Relaxed structures: Pmc21 ScAlN2(010) [wurtzite (10-10)] on Pnma SrY2O4(001)

2 cells of ScAlN2(010) on 1 of SrY2O4(001), with [100] along [010]; the film is strained by +2.5% and +1.7% in the plane and −2.0% along its normal. The learned potential PET-MAD placed the film on the substrate, for up to three pairs of terminations. DFT then relaxed up to 6 Å on each side of the interface, with the rest of the substrate held and the rest of the film rigid, and the same atoms of each slab alone.

The interface (16 Al, 32 N, 32 O, 16 Sc, 8 Sr and 16 Y atoms), relaxed in r2SCAN+rVV10:
120
Lattice="3.4038 0 0 0 10.0304 0 0 0 60.48" pbc="T T F"
O 0.852 9.714 7.596
O 2.553 2.806 8.182
Sr 0.849 7.52 8.35
Y 2.554 0.623 8.524
Y 0.851 3.994 8.735
O 2.548 5.667 8.831
O 2.552 8.536 9.853
O 0.85 1.187 10.217
O 0.85 4.256 10.88
Y 2.552 5.8 11.278
Y 0.851 9.237 11.288
Sr 2.552 2.4 11.67
O 0.849 7.079 12.08
O 2.553 9.882 12.522
O 2.553 4.866 13.32
O 0.851 2.122 13.805
Sr 2.553 7.5 14.11
Y 2.553 0.778 14.564
Y 0.851 4.243 14.578
O 0.851 9.28 14.971
O 0.851 6.284 15.661
O 2.553 3.746 16.126
O 2.553 0.751 16.815
Y 2.553 5.788 17.208
Y 0.851 9.252 17.222
Sr 0.851 2.53 17.676
O 2.553 7.908 17.981
O 0.851 5.164 18.466
O 0.851 0.149 19.264
O 2.553 2.893 19.75
Sr 0.851 7.545 20.054
Y 2.553 0.772 20.523
Y 0.851 4.237 20.508
O 2.553 5.766 20.915
O 2.553 8.762 21.605
O 0.851 1.269 22.07
O 0.851 4.264 22.76
Y 2.553 5.794 23.167
Y 0.851 9.258 23.152
Sr 2.553 2.485 23.62
O 0.851 7.137 23.925
O 2.553 9.882 24.41
O 2.556 4.955 25.312
O 0.855 2.143 25.7
Sr 2.556 7.406 25.979
Y 2.557 0.774 26.394
Y 0.854 4.237 26.639
O 0.855 9.176 26.651
O 0.855 6.421 27.902
O 2.557 3.635 28.012
O 2.559 0.443 28.587
Y 0.857 8.865 28.771
Sr 0.864 2.171 29.549
Y 2.559 5.68 29.521
O 2.559 7.996 29.86
O 0.856 4.447 30.34
N 2.58 1.633 31.764
Sc 2.576 8.321 31.917
Sc 2.584 3.78 32.017
N 2.577 6.242 32.042
Al 0.879 1.048 32.682
N 0.876 9.12 32.796
Al 0.877 5.931 32.919
N 0.88 4.085 33.109
N 0.879 1.514 34.541
N 0.877 6.663 34.634
Al 0.877 8.546 34.66
Al 0.879 3.393 34.782
Sc 2.581 1.036 35.609
N 2.581 3.852 35.632
Sc 2.58 6.059 35.629
N 2.579 8.933 35.557
N 2.583 1.369 37.729
Sc 2.582 3.549 37.691
N 2.583 6.384 37.729
Sc 2.582 8.564 37.691
Al 0.881 0.956 38.617
Al 0.881 5.971 38.617
N 0.881 4.088 38.728
N 0.881 9.104 38.728
N 0.881 1.58 40.379
N 0.881 6.595 40.379
Al 0.882 3.464 40.492
Al 0.882 8.479 40.492
Sc 2.582 1.042 41.418
N 2.583 3.873 41.381
Sc 2.582 6.058 41.418
N 2.583 8.888 41.381
N 2.583 1.369 43.528
Sc 2.582 3.549 43.491
N 2.583 6.384 43.528
Sc 2.582 8.564 43.491
Al 0.881 0.956 44.416
Al 0.881 5.971 44.416
N 0.881 4.088 44.527
N 0.881 9.104 44.527
N 0.881 1.58 46.179
N 0.881 6.595 46.179
Al 0.882 3.464 46.291
Al 0.882 8.479 46.291
Sc 2.582 1.042 47.217
N 2.583 3.873 47.18
Sc 2.582 6.058 47.217
N 2.583 8.888 47.18
N 2.582 1.375 49.324
Sc 2.582 3.549 49.284
N 2.582 6.39 49.324
Sc 2.582 8.564 49.284
Al 0.879 0.951 50.179
Al 0.879 5.967 50.179
N 0.88 4.093 50.288
N 0.88 9.108 50.288
N 0.879 1.59 51.961
N 0.879 6.605 51.961
Al 0.879 3.509 52.095
Al 0.879 8.525 52.095
Sc 2.58 0.985 52.886
N 2.58 3.973 52.875
Sc 2.58 6 52.886
N 2.58 8.988 52.875

The strained slab of Pmc21 ScAlN2(010) [wurtzite (10-10)] alone (16 Al, 32 N and 16 Sc atoms), relaxed in r2SCAN+rVV10:
64
Lattice="3.4038 0 0 0 10.0304 0 0 0 34.56" pbc="T T F"
Sc 2.594 3.507 6.815
Sc 2.594 8.521 6.815
N 2.594 1.477 6.86
N 2.594 6.491 6.86
Al 0.892 1.003 7.638
Al 0.892 6.018 7.638
N 0.892 4.093 7.761
N 0.892 9.108 7.76
N 0.892 1.58 9.446
N 0.892 6.595 9.446
Al 0.892 3.455 9.55
Al 0.892 8.471 9.549
N 2.594 3.89 10.413
N 2.594 8.905 10.413
Sc 2.595 1.043 10.454
Sc 2.595 6.058 10.454
Sc 2.597 3.553 12.52
Sc 2.597 8.568 12.52
N 2.598 1.373 12.557
N 2.598 6.388 12.557
Al 0.896 0.96 13.445
Al 0.896 5.975 13.445
N 0.896 4.092 13.556
N 0.896 9.108 13.556
N 0.895 1.584 15.207
N 0.895 6.599 15.207
Al 0.896 3.468 15.32
Al 0.896 8.483 15.32
Sc 2.597 1.046 16.246
N 2.598 3.877 16.209
Sc 2.597 6.062 16.246
N 2.598 8.892 16.209
Sc 2.597 3.553 18.319
Sc 2.597 8.568 18.319
N 2.598 1.373 18.356
N 2.598 6.388 18.356
Al 0.896 0.96 19.244
Al 0.896 5.975 19.244
N 0.896 4.092 19.355
N 0.896 9.108 19.355
N 0.895 1.584 21.007
N 0.895 6.599 21.007
Al 0.896 3.468 21.119
Al 0.896 8.483 21.119
Sc 2.597 1.046 22.045
N 2.598 3.877 22.008
Sc 2.597 6.062 22.045
N 2.598 8.892 22.008
Sc 2.597 3.553 24.112
Sc 2.597 8.568 24.112
N 2.596 1.379 24.152
N 2.596 6.394 24.152
Al 0.893 0.955 25.007
Al 0.893 5.971 25.007
N 0.894 4.097 25.116
N 0.894 9.112 25.116
N 0.894 1.594 26.789
N 0.894 6.609 26.789
Al 0.893 3.513 26.923
Al 0.893 8.529 26.923
Sc 2.595 0.989 27.714
N 2.595 3.977 27.703
Sc 2.595 6.004 27.714
N 2.595 8.992 27.703
